Relaxed point defects in SrO3 (Aea2)

Each is one defect in a periodic cell, named by the atoms that it adds and removes. Nearby atoms may have rearranged, and its site needn't be the most stable one. Unless it was free, the lattice is the bulk crystal's, which may come from another functional.

One Sr vacancy (O48Sr15, charge -2), loosely relaxed in r2SCAN:
63
Lattice="5.8624 6.5334 -5.9524 5.8624 -6.5334 -5.9524 -5.8624 6.5334 -5.9524" pbc="T T T"
O 5.863 6.531 -14.963
Sr 3.078 6.559 -14.955
O 3.683 8.861 -14.183
O 5.195 5.556 -14.093
O 5.917 3.302 -12.088
O 2.936 6.527 -12.039
Sr 5.856 -0.005 -11.889
Sr 2.883 3.267 -11.919
Sr 2.901 9.805 -11.923
O 5.143 2.38 -11.268
O 2.529 0.963 -11.235
O 7.994 1.047 -11.154
O -0.684 2.494 -11.188
O 6.625 4.213 -11.19
O 3.645 5.584 -11.178
O 2.231 7.464 -11.165
O 0.681 10.574 -11.182
O 0.795 4.33 -11.148
O 5.855 6.538 -9.239
O 5.865 -0.001 -9.097
O 2.923 3.217 -9.105
O 0 6.535 -9.081
O 2.894 9.818 -9.105
Sr 2.79 -0.022 -9.006
Sr 5.871 -3.212 -8.942
Sr 5.845 3.204 -8.945
Sr 0.031 3.289 -8.933
Sr -0.037 9.78 -8.922
Sr 3.051 6.556 -8.844
O 5.225 5.526 -8.404
O 3.666 8.917 -8.261
O 2.175 -2.328 -8.23
O 8.105 -2.264 -8.246
O 5.077 -0.885 -8.239
O 6.651 0.883 -8.236
O 3.622 2.259 -8.248
O 2.273 4.2 -8.241
O -0.732 5.603 -8.225
O 0.732 7.465 -8.224
O -2.271 8.868 -8.239
O 0.665 0.973 -8.141
O 5.926 -3.145 -6.077
O 2.923 0.001 -6.086
O 5.8 3.147 -6.077
O -0.052 3.23 -6.138
O -2.686 6.515 -6.103
O 2.68 6.545 -6.104
Sr 2.983 -3.268 -5.979
Sr 5.862 -0.008 -5.963
Sr 2.971 3.257 -5.97
Sr -0.004 0.007 -5.902
O 0.721 4.152 -5.317
O 3.33 5.571 -5.275
O 3.632 -0.933 -5.212
O 2.217 0.946 -5.225
O 5.071 2.205 -5.193
O -0.763 2.322 -5.239
O -2.128 5.479 -5.207
O 2.96 -3.292 -3.158
O 2.937 3.312 -3.154
Sr 2.817 -0.017 -2.888
O 0.639 1.012 -2.457
O 2.195 -2.389 -2.309

One Sr vacancy (O48Sr15, charge -1, atomic moments summing to 0.9 μB), relaxed in r2SCAN:
63
Lattice="5.8624 6.5334 -5.9524 5.8624 -6.5334 -5.9524 -5.8624 6.5334 -5.9524" pbc="T T T"
Sr 3.07 6.556 -14.937
O 3.678 8.877 -14.186
O 5.199 5.559 -14.092
O 5.9 3.297 -12.071
O 2.931 6.537 -12.037
Sr 5.86 0.001 -11.878
Sr 2.912 3.292 -11.921
Sr 2.895 9.799 -11.918
O 2.483 0.962 -11.252
O 8.028 1.017 -11.179
O 5.155 2.362 -11.244
O -0.675 2.479 -11.213
O 6.608 4.207 -11.177
O 0.784 4.313 -11.166
O 3.643 5.607 -11.17
O 2.219 7.473 -11.173
O 0.675 10.586 -11.209
O 5.861 0.001 -9.11
O 2.933 3.216 -9.107
O 0 6.533 -9.071
O 2.904 9.804 -9.106
O 0 -0.001 -9.01
Sr 2.789 -0.027 -8.99
Sr 0.032 3.272 -8.95
Sr 5.879 -3.216 -8.92
Sr 5.845 3.22 -8.92
Sr -2.982 6.517 -8.866
Sr 2.983 6.551 -8.865
Sr -0.033 9.793 -8.947
O 5.202 5.565 -8.381
O 5.079 -0.881 -8.255
O 6.642 0.884 -8.255
O 3.659 8.898 -8.256
O 2.187 -2.345 -8.231
O 8.104 -2.26 -8.244
O 3.621 2.257 -8.246
O 2.274 4.191 -8.244
O -0.706 5.59 -8.212
O 0.705 7.475 -8.211
O -2.272 8.874 -8.244
O 0.662 0.974 -8.14
O 5.913 -3.151 -6.094
O 2.928 -0.009 -6.085
O -0.037 3.235 -6.119
O 5.812 3.151 -6.092
O -2.751 6.522 -6.107
O 2.752 6.538 -6.105
Sr 2.964 -3.269 -5.967
Sr 5.862 0 -5.975
Sr 2.948 3.237 -5.965
Sr 0 -0.001 -5.901
O 0.707 4.172 -5.293
O 3.383 5.566 -5.299
O 3.645 -0.942 -5.221
O 2.22 0.924 -5.218
O 5.077 2.22 -5.213
O -0.747 2.327 -5.226
O -2.162 5.512 -5.226
O 2.955 -3.276 -3.155
O -0.002 0.003 -3.239
O 2.926 3.313 -3.154
O 0.664 0.975 -2.434
O 2.205 -2.367 -2.305

One O vacancy (O47Sr16, charge -2), loosely relaxed in r2SCAN:
63
Lattice="5.8624 6.5334 -5.9524 5.8624 -6.5334 -5.9524 -5.8624 6.5334 -5.9524" pbc="T T T"
Sr 3.108 6.567 -14.888
Sr 5.806 3.302 -14.85
O 5.177 5.54 -14.014
O 5.818 3.228 -12.052
O 2.931 6.522 -12.051
Sr 8.66 3.231 -11.931
Sr 5.79 6.524 -11.889
Sr 0.381 0.135 -11.828
Sr 2.829 3.132 -11.811
O 0.589 4.229 -11.316
O 8 0.827 -11.234
O 5.146 2.251 -11.203
O 6.472 4.195 -11.173
O 2.279 7.551 -11.24
O -0.726 8.831 -11.161
O 0.696 10.708 -11.191
O 3.561 5.561 -11.143
O 1.738 1.533 -10.483
Sr 0.274 2.901 -9.156
O 8.74 3.168 -9.231
O 0.154 6.483 -9.201
O 5.876 0.039 -9.114
O 2.899 9.784 -9.115
Sr 2.749 0.067 -8.969
Sr 5.813 -3.197 -8.942
Sr 5.789 3.207 -8.908
O 3.186 3.427 -8.942
Sr -2.851 6.422 -8.906
Sr 2.942 6.561 -8.885
O 0.095 0.239 -8.473
O -0.522 5.435 -8.456
O 8.002 4.111 -8.404
O 2.177 -2.346 -8.261
O 5.095 -0.848 -8.258
O -2.123 2.393 -8.35
O 8.093 -2.311 -8.245
O 6.673 0.911 -8.244
O 2.265 4.244 -8.164
O 5.233 5.638 -8.194
O 0.677 7.471 -8.24
O -2.259 8.823 -8.219
O 3.634 8.876 -8.236
O 3.598 2.308 -8.087
O -2.734 6.01 -6.432
O 5.804 -3.278 -6.24
O 2.835 0.039 -6.162
O 0.007 3.287 -6.147
O 5.795 3.27 -6.084
Sr -2.891 3.437 -6.072
O 2.939 6.48 -6.127
Sr 5.885 0.012 -5.984
Sr -0.179 6.417 -6.034
Sr 2.988 3.37 -5.879
O 4.983 -4.18 -5.442
O 3.584 -0.918 -5.349
O 2.181 0.982 -5.255
O -0.738 2.36 -5.299
O 0.734 4.198 -5.259
O 3.84 5.709 -5.27
O -2.265 5.565 -5.08
O 0.036 0.027 -3.152
O 2.973 3.286 -3.133
O 0.781 1 -2.35

One interstitial Sr atom (O48Sr17, charge +2), loosely relaxed in r2SCAN:
65
Lattice="5.8624 6.5334 -5.9524 5.8624 -6.5334 -5.9524 -5.8624 6.5334 -5.9524" pbc="T T T"
O 5.523 6.868 -14.815
O 8.063 3.936 -14.428
O 5.298 5.497 -14.287
O 3.58 8.886 -14.262
O 2.28 4.207 -14.157
O 2.942 6.548 -12.202
O 5.715 3.106 -11.973
Sr 8.571 3.313 -12.002
Sr 3.009 3.295 -11.852
Sr 0.069 6.435 -11.936
O 3.688 5.636 -11.353
O 8.201 0.835 -11.25
O 2.249 7.49 -11.334
O 1.994 1.015 -11.186
O 6.382 4.172 -11.246
O 0.741 10.08 -11.221
O 9.884 -0.86 -11.108
O 0.848 4.214 -11.123
O 3.497 -0.816 -11.035
O 5.117 2.198 -10.987
Sr 1.156 -1.026 -10.132
O 5.899 6.487 -9.282
O 5.943 -0.11 -9.159
Sr 2.951 6.511 -9.098
O 3.137 9.533 -9.104
O 2.875 3.529 -9.027
O 0.035 6.57 -9.03
Sr 8.757 0.008 -8.913
Sr -0.025 3.331 -8.886
Sr 6.084 3.418 -8.855
Sr -0.212 9.4 -8.879
Sr 3.492 0.611 -8.819
O 5.2 -1.009 -8.278
O 0.908 0.862 -8.319
O 6.449 0.956 -8.308
O 5.167 5.668 -8.319
O 2.08 4.384 -8.165
O -0.745 5.654 -8.213
O 3.815 2.851 -8.147
O -3.512 4.343 -8.076
O 0.852 7.386 -8.125
O -2.408 8.707 -8.117
O 3.803 8.737 -8.07
Sr 5.452 -5.769 -6.45
O 2.913 0.006 -6.311
O 5.72 2.774 -6.09
O 0.04 3.285 -6.134
O 3.093 6.385 -6.066
O 5.833 -3.076 -6.049
Sr 0.073 -0.012 -6.048
Sr -2.714 3.18 -5.977
O -3.197 6.495 -6.021
Sr 2.956 3.44 -5.89
Sr -0.002 6.515 -5.944
O 3.604 -0.959 -5.46
O 2.254 0.98 -5.455
O -0.562 2.264 -5.289
O 0.674 4.258 -5.252
O 4.924 -3.814 -5.175
O 4.877 2.011 -5.188
Sr 2.963 -0.03 -3.187
O 2.919 -3.121 -3.102
O 2.937 3.201 -3.071
Sr 0.08 3.285 -3.043
O 0.806 0.947 -2.591

One interstitial Sr atom (O48Sr17, charge +1, atomic moments summing to 0.9 μB), loosely relaxed in r2SCAN:
65
Lattice="5.8624 6.5334 -5.9524 5.8624 -6.5334 -5.9524 -5.8624 6.5334 -5.9524" pbc="T T T"
Sr 3.154 6.485 -14.812
O 8.013 3.809 -14.385
O 3.507 8.946 -14.269
O 5.218 5.102 -14.14
O 2.862 6.581 -12.183
Sr 8.567 3.238 -11.984
O 5.694 2.984 -11.9
Sr 3.051 3.368 -11.913
O 3.683 5.713 -11.359
O 2.154 7.501 -11.298
O 8.204 0.774 -11.182
O 1.999 1.047 -11.16
O 6.347 4.088 -11.219
O 0.845 4.17 -11.164
O 0.709 10.287 -11.197
O 3.444 -0.826 -11.016
O 5.032 2.14 -10.888
Sr 1.061 -0.917 -9.824
O 5.953 -0.185 -9.186
Sr 2.976 6.496 -9.088
O 3.112 9.463 -9.082
Sr 3.588 0.806 -8.99
O 2.926 3.624 -9.022
O 0.029 6.554 -9.019
Sr -0.063 3.307 -8.912
Sr -0.227 9.33 -8.941
Sr 6.162 3.377 -8.813
O -0.186 0.801 -8.667
O 6.532 0.859 -8.354
O 5.217 5.646 -8.38
O 5.087 -0.991 -8.321
O 1.178 1.035 -8.256
O 8.052 -2.324 -8.249
O 2.03 4.39 -8.176
O -0.775 5.655 -8.205
O -2.464 8.722 -8.153
O 3.872 2.995 -8.114
O 0.864 7.344 -8.106
O 3.813 8.682 -8.052
O -3.522 4.416 -8.032
Sr 5.602 -5.885 -6.443
O 2.957 -0.01 -6.327
Sr 0.119 -0.062 -6.183
O -0.059 3.243 -6.173
O 5.844 -3.13 -6.098
O 5.783 2.959 -6.141
O 3.14 6.402 -6.05
Sr 5.896 -0.144 -6.048
O -3.226 6.507 -5.998
Sr -2.785 3.206 -5.933
Sr 2.92 3.426 -5.895
Sr -0.002 6.492 -5.924
O 3.6 -1.011 -5.467
O 2.301 0.955 -5.458
O 4.958 2.072 -5.335
O -0.622 2.206 -5.324
O 0.604 4.21 -5.303
O 4.945 -3.892 -5.237
O 4.062 5.643 -5.175
O 0.056 -0.048 -3.395
Sr 2.942 -0.027 -3.219
O 2.891 -3.033 -3.089
O 2.845 3.197 -3.108
Sr 0.003 3.29 -3.071
O 0.794 0.968 -2.657

One interstitial O atom (O49Sr16, charge -2), loosely relaxed in r2SCAN:
65
Lattice="5.8624 6.5334 -5.9524 5.8624 -6.5334 -5.9524 -5.8624 6.5334 -5.9524" pbc="T T T"
O 5.878 6.44 -14.997
Sr 5.982 3.31 -14.86
Sr 2.944 6.523 -14.839
O 3.722 8.88 -14.216
O 5.121 5.551 -14.106
O 2.129 1.054 -12.366
O 5.884 3.152 -12.052
O 2.907 6.551 -12.051
Sr 2.967 3.224 -11.957
Sr 0.028 6.507 -11.781
O 8.114 0.944 -11.177
O 5.199 2.183 -11.209
O 6.511 4.137 -11.169
O 0.721 4.19 -11.224
O 3.648 5.606 -11.224
O 2.269 7.517 -11.158
O 0.744 10.813 -11.235
O -0.544 8.849 -11.131
O 1.893 1.287 -10.909
Sr 3.078 -0.076 -9.242
O 5.591 6.471 -9.209
O 8.769 3.218 -9.11
O 3.05 3.254 -9.07
O 0.098 6.465 -9.072
Sr 0.203 3.078 -9.002
O 2.759 9.679 -8.99
O 5.937 0.01 -8.937
Sr 5.873 3.206 -8.925
Sr 2.923 6.504 -8.908
Sr -2.918 6.609 -8.591
O 8.029 -2.344 -8.314
O -0.595 5.468 -8.265
O -2.09 8.989 -8.347
O 2.281 -2.264 -8.177
O 0.842 0.762 -8.201
O 3.682 2.222 -8.246
O 2.326 4.16 -8.182
O 5.088 5.494 -8.237
O 0.695 7.443 -8.163
O 6.655 0.981 -8.104
O 3.586 8.827 -8.144
O 5.24 -0.89 -8.027
O 0.134 3.14 -6.21
O 5.756 -3.201 -6.118
O 5.938 3.274 -6.095
O 2.947 6.528 -6.093
Sr 5.849 -6.408 -6.004
Sr 3.133 3.154 -5.952
Sr -2.824 3.337 -5.959
Sr 2.898 -3.188 -5.895
Sr 0.112 -0.06 -5.92
O 2.999 -0.023 -5.922
Sr 0.078 6.291 -5.895
O -2.274 5.702 -5.575
O -0.632 2.221 -5.372
O 0.974 3.967 -5.352
O 5.031 -4.133 -5.254
O 3.633 5.567 -5.233
O 2.276 0.928 -5.077
O 3.677 -0.948 -5.014
O -1.475 4.863 -4.619
O 3.005 3.366 -3.231
Sr -0.126 3.367 -3.109
O 0.493 0.915 -2.509
O 2.217 -2.358 -2.3

One interstitial O atom (O49Sr16, charge -4), loosely relaxed in r2SCAN:
65
Lattice="5.8624 6.5334 -5.9524 5.8624 -6.5334 -5.9524 -5.8624 6.5334 -5.9524" pbc="T T T"
O 5.645 6.63 -14.941
O 3.795 2.694 -14.324
O 5.141 5.511 -14.124
O 3.623 8.898 -14.144
O 2.87 0.644 -12.449
Sr 2.971 3.221 -11.987
O 2.958 6.655 -11.983
Sr 5.801 6.45 -11.851
Sr 5.583 -0.003 -11.792
O 5.946 3.333 -11.835
Sr 0.142 6.588 -11.788
Sr 8.776 3.229 -11.739
O 0.616 10.682 -11.582
O 8.001 0.838 -11.208
O 0.687 4.116 -11.22
O 2.354 1.126 -11.13
O -0.738 2.226 -11.115
O 3.52 5.593 -11.143
O 2.379 7.66 -11.091
O 5.173 2.426 -10.995
O 6.634 4.253 -10.926
O 4.297 -1.442 -10.565
Sr 0.178 9.919 -9.266
Sr 5.599 -2.926 -9.178
O 2.704 3.281 -9.232
O 5.654 6.666 -9.214
Sr 2.936 -0.186 -9.111
Sr 8.891 -0.056 -9.028
O 5.886 0.024 -8.97
O 0.067 6.519 -9.047
Sr 0.03 3.233 -8.903
Sr -2.795 6.838 -8.937
O 2.827 9.69 -8.874
Sr 2.911 6.581 -8.828
Sr 5.9 3.207 -8.583
O 3.483 2.34 -8.451
O 7.918 -2.257 -8.282
O 2.184 4.272 -8.283
O -3.524 4.364 -8.266
O 5.165 5.651 -8.271
O 0.669 0.898 -8.162
O 6.827 0.891 -8.249
O -0.697 5.581 -8.224
O 0.641 7.545 -8.18
O 3.683 8.826 -8.066
O 2.238 -2.389 -7.969
O 5.178 -0.777 -7.972
O 5.152 2.181 -6.411
O 0.149 3.283 -6.258
O 2.955 6.572 -6.173
O 5.779 -3.357 -6.075
O 2.875 -0.108 -6.096
Sr 3.004 3.13 -6.065
Sr -5.55 6.598 -6.071
Sr -2.805 3.59 -5.878
O -0.576 2.33 -5.415
O 0.924 4.208 -5.435
O 3.766 5.644 -5.4
O 2.115 0.842 -5.28
O 3.675 -0.946 -5.201
O 4.865 2.023 -4.952
O -4.43 4.982 -4.67
O 2.939 3.537 -3.24
O 2.99 -3.193 -3.127
O 0.627 1.071 -2.534

One interstitial O atom (O49Sr16, charge -1, atomic moments summing to 0.9 μB), loosely relaxed in r2SCAN:
65
Lattice="5.8624 6.5334 -5.9524 5.8624 -6.5334 -5.9524 -5.8624 6.5334 -5.9524" pbc="T T T"
O 5.873 6.444 -15.027
Sr 5.99 3.275 -14.87
Sr 2.951 6.509 -14.838
O 3.674 8.882 -14.186
O 5.143 5.542 -14.131
O 2.113 1.06 -12.371
O 5.896 3.172 -12.062
O 2.917 6.573 -12.051
Sr 3.036 3.275 -11.96
Sr 0.087 6.496 -11.778
O 8.114 0.937 -11.164
O 5.209 2.211 -11.205
O 0.769 4.133 -11.205
O 6.544 4.149 -11.187
O 3.648 5.622 -11.223
O 2.283 7.537 -11.156
O -0.569 8.829 -11.151
O 0.726 10.787 -11.231
O 2.001 1.152 -10.997
O 5.636 6.456 -9.207
O 3.001 3.254 -9.098
O 8.779 3.255 -9.093
O 0.029 6.477 -9.054
Sr 3.073 -0.065 -9.006
O 2.802 9.675 -8.987
O 5.92 -0.013 -8.942
Sr 0.122 3.153 -8.935
Sr 5.913 3.216 -8.924
Sr 2.934 6.511 -8.911
Sr -2.921 6.619 -8.775
O 8.037 -2.357 -8.281
O 3.691 2.268 -8.266
O -2.101 8.964 -8.332
O 2.288 -2.302 -8.152
O 0.802 0.806 -8.237
O 2.294 4.165 -8.203
O -0.674 5.506 -8.22
O 5.098 5.49 -8.243
O 0.695 7.424 -8.166
O 6.638 0.958 -8.118
O 3.616 8.813 -8.14
O 5.249 -0.929 -8.022
O 0.103 3.17 -6.199
O 5.806 -3.252 -6.101
O 5.923 3.253 -6.104
O 2.942 6.525 -6.087
O 3.013 -0.031 -6.013
Sr 3.106 3.177 -5.964
Sr 5.806 6.565 -6.015
Sr 2.945 -3.236 -5.887
Sr 0.076 -0.036 -5.94
Sr -2.852 3.336 -5.942
Sr 0.085 6.358 -5.89
O -0.655 2.253 -5.353
O -2.354 5.818 -5.424
O 0.928 4.011 -5.34
O 5.122 -4.202 -5.232
O 2.276 0.917 -5.181
O 3.617 5.556 -5.229
O 3.697 -0.947 -5.102
O -1.508 4.93 -4.643
O 2.979 3.333 -3.212
Sr -0.104 3.331 -3.092
O 0.519 0.899 -2.493
O 2.24 -2.308 -2.285

One interstitial O atom (O49Sr16, charge -3, atomic moments summing to 0.9 μB), loosely relaxed in r2SCAN:
65
Lattice="5.8624 6.5334 -5.9524 5.8624 -6.5334 -5.9524 -5.8624 6.5334 -5.9524" pbc="T T T"
O 5.665 6.601 -14.974
O 8.724 3.174 -14.791
O 3.625 8.853 -14.197
O 5.144 5.511 -14.135
O 2.886 0.649 -12.418
Sr 0.36 0.1 -11.987
Sr 2.927 3.256 -12.021
O 2.944 6.615 -12.001
O 5.969 3.348 -11.899
Sr 5.853 6.433 -11.868
Sr 5.519 0.047 -11.84
Sr 0.055 6.64 -11.821
Sr 8.792 3.196 -11.717
O 0.783 10.774 -11.412
O 7.973 0.79 -11.239
O 0.668 4.183 -11.237
O 3.572 5.593 -11.165
O 2.437 1.139 -11.079
O -0.691 2.249 -11.134
O 5.151 2.456 -11.088
O 2.322 7.593 -11.103
O 6.657 4.243 -10.966
O -0.93 8.682 -10.92
O 2.7 3.307 -9.206
O 5.698 6.651 -9.192
Sr 5.574 -3.029 -9.105
O 0.018 6.513 -9.055
Sr 0.219 9.896 -9.133
Sr 2.949 -0.106 -8.989
Sr 8.867 -0.093 -9.046
O 5.842 0 -9.03
Sr 0.03 3.251 -8.918
Sr -2.849 6.812 -8.929
Sr 2.924 6.544 -8.842
Sr 5.852 3.208 -8.682
O 3.465 2.36 -8.418
O -2.084 9.209 -8.391
O 7.883 -2.29 -8.317
O 6.765 0.883 -8.327
O 0.662 0.897 -8.193
O -3.561 4.299 -8.236
O 2.163 4.279 -8.249
O -0.74 5.574 -8.232
O 5.194 5.656 -8.239
O 0.639 7.498 -8.17
O 5.164 -0.813 -8.021
O 3.65 8.78 -8.036
O 2.314 -2.353 -7.925
O 5.247 2.345 -6.412
O 0.095 3.257 -6.232
O 2.971 6.549 -6.186
O 5.812 -3.326 -6.097
O 2.896 -0.056 -6.104
Sr 3.007 3.214 -6.011
Sr -2.804 3.379 -5.962
O -0.589 2.282 -5.38
O 0.789 4.226 -5.397
O 3.811 5.659 -5.395
O 2.147 0.901 -5.289
O 3.655 -0.927 -5.206
O -1.701 5.017 -4.676
O -4.259 5.02 -4.574
O 2.926 3.519 -3.262
O 2.951 -3.226 -3.135
O 0.622 1.094 -2.499

Sr in place of one O atom (O47Sr17, charge +2), loosely relaxed in r2SCAN:
64
Lattice="5.8624 6.5334 -5.9524 5.8624 -6.5334 -5.9524 -5.8624 6.5334 -5.9524" pbc="T T T"
Sr 5.86 6.491 -17.705
Sr 5.828 3.518 -14.895
Sr 3.066 6.568 -14.81
O 5.448 5.961 -13.914
Sr 2.776 3.115 -11.977
Sr 0.065 6.711 -11.962
O 5.885 3.341 -11.902
O 2.971 6.368 -11.943
Sr 5.922 0.199 -11.839
O 0.711 4.34 -11.492
Sr 5.608 6.085 -11.482
O 0.764 10.629 -11.349
O 2.341 7.429 -11.169
O 2.237 0.85 -11.13
O 8.204 0.966 -11.148
O -0.603 2.401 -11.148
O 5.046 2.451 -11.111
O 6.786 4.03 -10.968
O 3.374 5.331 -10.99
Sr -0.533 4.241 -9.417
O 0.442 -0.269 -9.16
Sr 3.096 -0.295 -9.068
O 5.995 0.008 -9.105
O 2.518 3.06 -9.087
O 8.968 3.062 -9.117
O 5.789 6.508 -8.96
O 0.012 6.89 -9.009
Sr 5.805 3.19 -8.806
Sr 2.858 6.489 -8.798
O 2.334 -2.489 -8.319
O 8.135 -2.283 -8.271
O -3.458 4.046 -8.313
O 3.794 8.746 -8.301
O -2.216 8.871 -8.32
O 5.309 -0.938 -8.238
O 6.687 0.967 -8.246
O 3.255 2.168 -8.185
O -1.787 2.358 -8.247
O 1.793 4.015 -8.234
O 0.834 7.75 -8.179
O 5.127 5.513 -8.122
O -0.896 6.18 -8.104
Sr 0.662 1.692 -7.807
O 5.854 -3.266 -6.218
O 3.133 -0.159 -6.17
O -2.993 6.499 -6.151
Sr 3.026 -3.328 -6.061
O 5.79 3.176 -6.144
O -0.154 3.436 -6.131
Sr -2.806 3.206 -5.956
O 3.002 6.519 -6.041
Sr 2.948 3.333 -5.855
O 2.092 0.725 -5.615
O -0.437 2.143 -5.464
O -2.138 5.573 -5.419
O 0.667 4.258 -5.272
O 5.078 2.348 -5.171
O 3.648 5.555 -5.151
O 3.741 -0.957 -5.104
O -2.755 3.151 -3.217
O 2.988 3.336 -3.2
Sr 2.7 0.106 -2.997
Sr 0.061 3.275 -3.009
O 0.573 0.96 -2.154

Sr in place of one O atom (O47Sr17, charge +1, atomic moments summing to 0.9 μB), relaxed in r2SCAN:
64
Lattice="5.8624 6.5334 -5.9524 5.8624 -6.5334 -5.9524 -5.8624 6.5334 -5.9524" pbc="T T T"
Sr 5.845 3.539 -14.887
Sr 2.996 6.578 -14.787
O 5.422 5.989 -13.957
Sr 2.836 3.102 -11.979
O 2.976 6.372 -11.969
O 5.889 3.338 -11.905
Sr 0.057 -0.023 -11.772
Sr 5.913 0.167 -11.82
Sr 5.637 6.141 -11.533
O 0.795 4.271 -11.432
O 0.735 10.639 -11.34
O 2.263 7.387 -11.211
O 2.283 0.857 -11.08
O 8.17 0.999 -11.122
O -0.566 2.349 -11.119
O 5.082 2.437 -11.092
O -0.777 8.869 -11.105
O 6.771 4.066 -10.988
O 3.42 5.351 -11.014
Sr -0.574 4.195 -9.38
O 0.479 -0.301 -9.165
O 5.952 -0.045 -9.095
O 8.918 2.997 -9.063
O 2.528 3.165 -9.12
Sr 3.128 -0.281 -8.997
O 5.753 6.423 -8.984
O 0.008 6.876 -8.98
Sr 5.845 3.223 -8.806
Sr 2.817 6.501 -8.83
O 2.368 -2.517 -8.328
O 8.143 -2.309 -8.281
O 3.288 2.264 -8.252
O -3.446 4.05 -8.291
O 3.821 8.708 -8.252
O -2.189 8.862 -8.35
O 5.322 -1.043 -8.242
O 6.58 0.941 -8.221
O -1.831 2.301 -8.185
O 1.808 4.084 -8.227
O 0.815 7.765 -8.159
O 5.056 5.505 -8.087
O -0.898 6.176 -8.068
Sr 0.711 1.705 -7.868
O 2.808 0.217 -6.431
O 5.935 -3.323 -6.172
O 5.778 3.167 -6.133
O -0.12 3.397 -6.141
O -2.94 6.498 -6.098
Sr 3.077 -3.256 -6.014
Sr 5.761 0.061 -5.979
O 2.982 6.565 -6.019
Sr -2.844 3.201 -5.939
Sr 3.003 3.409 -5.91
O 1.915 1.041 -5.668
O -0.577 2.192 -5.416
O -2.132 5.54 -5.353
O 0.685 4.224 -5.265
O 3.679 5.63 -5.132
O 3.935 -1.201 -4.953
Sr 2.816 0.1 -3.255
O -2.714 3.103 -3.195
O 3.025 3.343 -3.22
Sr 0.09 3.191 -3.016
O 0.658 0.841 -2.242

O in place of one Sr atom (O49Sr15, charge +2), loosely relaxed in r2SCAN:
64
Lattice="5.8624 6.5334 -5.9524 5.8624 -6.5334 -5.9524 -5.8624 6.5334 -5.9524" pbc="T T T"
Sr 3.038 6.561 -14.888
O 3.674 8.898 -14.213
O 5.219 5.595 -14.115
O 5.851 3.259 -12.08
Sr 8.765 3.278 -11.952
O 2.95 6.568 -12.036
Sr 2.997 3.329 -11.937
O 2.351 0.968 -11.299
O 0.728 10.674 -11.322
O 8.05 0.991 -11.202
O 5.161 2.3 -11.242
O 6.544 4.181 -11.202
O 0.789 4.268 -11.224
O 3.664 5.639 -11.189
O 2.214 7.474 -11.18
O 5.816 6.566 -9.169
O 5.85 -0.04 -9.109
O 3.002 3.309 -9.134
O 8.772 3.265 -9.096
O -0.022 6.536 -9.112
O 2.896 9.835 -9.128
O 0.008 0.033 -9.017
Sr 2.837 0.001 -8.981
Sr 5.892 3.162 -8.963
Sr 0.026 3.282 -8.978
Sr -0.051 9.809 -8.963
Sr 5.904 -3.25 -8.899
Sr 3.022 6.578 -8.912
O 2.168 -2.328 -8.268
O 5.101 -0.936 -8.262
O 6.589 0.862 -8.255
O 3.628 2.32 -8.277
O 2.263 4.233 -8.296
O -0.727 5.616 -8.25
O 0.722 7.454 -8.282
O -2.279 8.833 -8.267
O 3.645 8.935 -8.282
O 8.12 -2.297 -8.25
O 0.685 0.986 -8.162
O 5 5.206 -7.528
O 5.636 5.973 -6.766
O 5.907 -3.16 -6.125
O 2.954 -0.005 -6.082
O 6.028 3.146 -6.135
O 0.01 3.271 -6.091
O -2.889 6.547 -6.124
O 2.758 6.487 -6.073
Sr 5.838 0.003 -5.961
Sr -2.85 3.245 -5.963
Sr 2.881 3.266 -6.018
Sr 0.008 6.534 -5.979
Sr 0.056 0.006 -5.899
O 5.178 -4.043 -5.333
O 5.12 2.371 -5.333
O -2.219 5.597 -5.284
O 3.451 5.601 -5.269
O 3.627 -0.961 -5.223
O 2.288 0.957 -5.225
O -0.655 2.324 -5.216
O 0.693 4.224 -5.243
O 2.877 3.248 -3.162
Sr 2.861 -0.051 -2.944
O 2.194 -2.369 -2.264
O 0.454 0.665 -2.158

O in place of one Sr atom (O49Sr15, charge -2), loosely relaxed in r2SCAN:
64
Lattice="5.8624 6.5334 -5.9524 5.8624 -6.5334 -5.9524 -5.8624 6.5334 -5.9524" pbc="T T T"
Sr 3.046 6.545 -14.893
Sr 5.826 3.312 -14.845
O 5.858 6.527 -14.815
O 3.627 8.887 -14.167
O 5.167 5.571 -13.945
O 5.926 3.242 -12.108
O 2.753 6.574 -12.078
Sr 2.836 3.246 -11.897
Sr 2.837 9.853 -11.913
Sr 5.853 0.003 -11.832
Sr 5.852 6.514 -11.631
O 6.696 4.134 -11.251
O 3.488 5.623 -11.268
O 2.519 0.925 -11.2
O 5.121 2.386 -11.244
O 7.974 1.039 -11.101
O -0.638 2.377 -11.145
O 0.725 4.296 -11.128
O 2.161 7.539 -11.147
O -0.763 8.754 -11.105
O 0.641 10.644 -11.147
O 5.125 5.579 -9.246
O 5.862 -0.004 -9.094
O 2.918 3.182 -9.098
O 0.004 6.524 -9.054
O 2.952 9.761 -9.108
Sr 5.814 -3.197 -8.968
Sr 5.884 3.224 -8.959
Sr 2.793 -0.031 -8.934
Sr 0.024 3.215 -8.9
Sr -2.92 6.525 -8.873
Sr 2.879 6.524 -8.864
O 3.678 8.823 -8.258
O 2.244 -2.389 -8.221
O 8.048 -2.283 -8.232
O 5.081 -0.885 -8.227
O 6.627 0.898 -8.238
O 3.665 2.263 -8.241
O 2.261 4.153 -8.228
O -0.66 5.55 -8.189
O 0.638 7.516 -8.187
O -2.275 8.89 -8.223
O 0.678 0.948 -7.985
O 5.269 5.708 -7.899
O -0.071 3.274 -6.153
O 5.898 -3.217 -6.051
O 3.072 -0.05 -6.12
O -2.683 6.471 -6.052
O 2.674 6.552 -6.058
Sr 3.05 -3.333 -5.962
Sr 5.855 0.004 -5.956
Sr 2.995 3.248 -5.957
O 5.803 3.179 -6.04
O 2.33 0.88 -5.289
O -0.812 2.372 -5.28
O 0.725 4.147 -5.3
O 3.692 -1.006 -5.201
O 3.328 5.572 -5.239
O -2.108 5.467 -5.13
O 2.943 -3.256 -3.158
O 0.689 0.949 -3.189
O 2.923 3.326 -3.138
O 2.203 -2.318 -2.32
O 0.606 0.616 -1.877
